Relaxed structures: Fm-3m Au(110) on P-4m2 InGaP2(100) [zincblende (110)]

2 cells of Au(110) on 1 of InGaP2(100), with [001] along [010]; the film is strained by −1.8% and −3.1% in the plane and +4.2% along its normal. The learned potential PET-MAD placed the film on the substrate, for up to three pairs of terminations. DFT then relaxed up to 6 Å on each side of the interface, with the rest of the substrate held and the rest of the film rigid, and the same atoms of each slab alone.

The interface (Au16Ga6In6P12), relaxed in r2SCAN+rVV10:
40
Lattice="3.9847 0 0 0 5.7092 0 0 0 48" pbc="T T F"
P 3.98 1.449 6.628
Ga 1.989 2.497 7.322
In 0.002 0.016 8.765
P 1.992 4.179 8.94
P 0.002 1.523 10.849
Ga 1.995 2.837 10.913
In 0 0 12.872
P 1.992 4.161 12.872
P 0 1.548 14.864
Ga 1.992 2.855 14.864
In 0 0 16.856
P 1.992 4.161 16.856
P 0 1.548 18.849
Ga 1.992 2.855 18.849
In 0 0 20.841
P 1.992 4.161 20.841
P 0 1.548 22.833
Ga 1.992 2.855 22.833
P 1.991 4.177 24.797
In 3.983 0.02 24.866
Ga 1.99 2.851 26.747
P 3.982 1.561 26.89
P 1.988 4.147 28.726
In 3.981 0.023 28.916
Au 1.987 2.888 30.704
Au 1.988 0.155 30.915
Au 3.98 1.53 32.29
Au 3.98 4.375 32.279
Au 1.987 2.931 33.749
Au 1.987 0.079 33.881
Au 3.979 1.518 35.335
Au 3.98 4.34 35.329
Au 1.987 0.075 36.844
Au 1.987 2.93 36.844
Au 3.979 1.505 38.346
Au 3.979 4.359 38.346
Au 1.987 0.075 39.943
Au 1.987 2.93 39.943
Au 3.982 1.502 41.324
Au 3.982 4.356 41.324

The strained slab of Fm-3m Au(110) alone (Au16), relaxed in r2SCAN+rVV10:
16
Lattice="3.9847 0 0 0 5.7092 0 0 0 24" pbc="T T F"
Au 1.99 0.07 6.751
Au 1.99 2.925 6.751
Au 3.98 1.497 8.134
Au 3.98 4.352 8.134
Au 1.987 0.07 9.729
Au 1.987 2.925 9.729
Au 3.979 1.497 11.233
Au 3.979 4.352 11.233
Au 1.987 0.07 12.768
Au 1.987 2.924 12.768
Au 3.978 1.499 14.27
Au 3.978 4.354 14.27
Au 1.987 0.069 15.867
Au 1.987 2.924 15.867
Au 3.982 1.496 17.249
Au 3.982 4.351 17.249

The interface (Au16Ga6In6P12), relaxed in r2SCAN+rVV10:
40
Lattice="3.9847 0 0 0 5.7092 0 0 0 48" pbc="T T F"
P 1.987 3.951 6.676
In 3.978 5.305 7.243
P 0.001 1.534 8.816
Ga 1.994 2.845 8.786
P 1.992 4.134 10.816
In 0.001 5.697 10.848
P 0 1.548 12.817
Ga 1.992 2.855 12.817
In 0 0 14.809
P 1.992 4.161 14.809
P 0 1.548 16.802
Ga 1.992 2.855 16.802
In 0 0 18.794
P 1.992 4.161 18.794
P 0 1.548 20.786
Ga 1.992 2.855 20.786
In 0 0 22.779
P 1.992 4.161 22.779
P 0.002 1.541 24.788
Ga 1.993 2.847 24.764
P 2.005 4.149 26.758
In 0.015 5.686 26.782
Ga 1.956 2.777 28.673
P 3.93 1.479 28.832
Au 0.443 0.221 30.756
Au 0.532 3.2 30.752
Au 2.431 4.537 32.24
Au 2.458 1.704 32.255
Au 0.438 0.242 33.739
Au 0.43 3.104 33.801
Au 2.416 1.661 35.284
Au 2.434 4.533 35.292
Au 0.432 0.242 36.796
Au 0.432 3.097 36.796
Au 2.424 1.671 38.298
Au 2.424 4.526 38.298
Au 0.433 0.242 39.895
Au 0.433 3.096 39.895
Au 2.427 1.669 41.276
Au 2.427 4.523 41.276
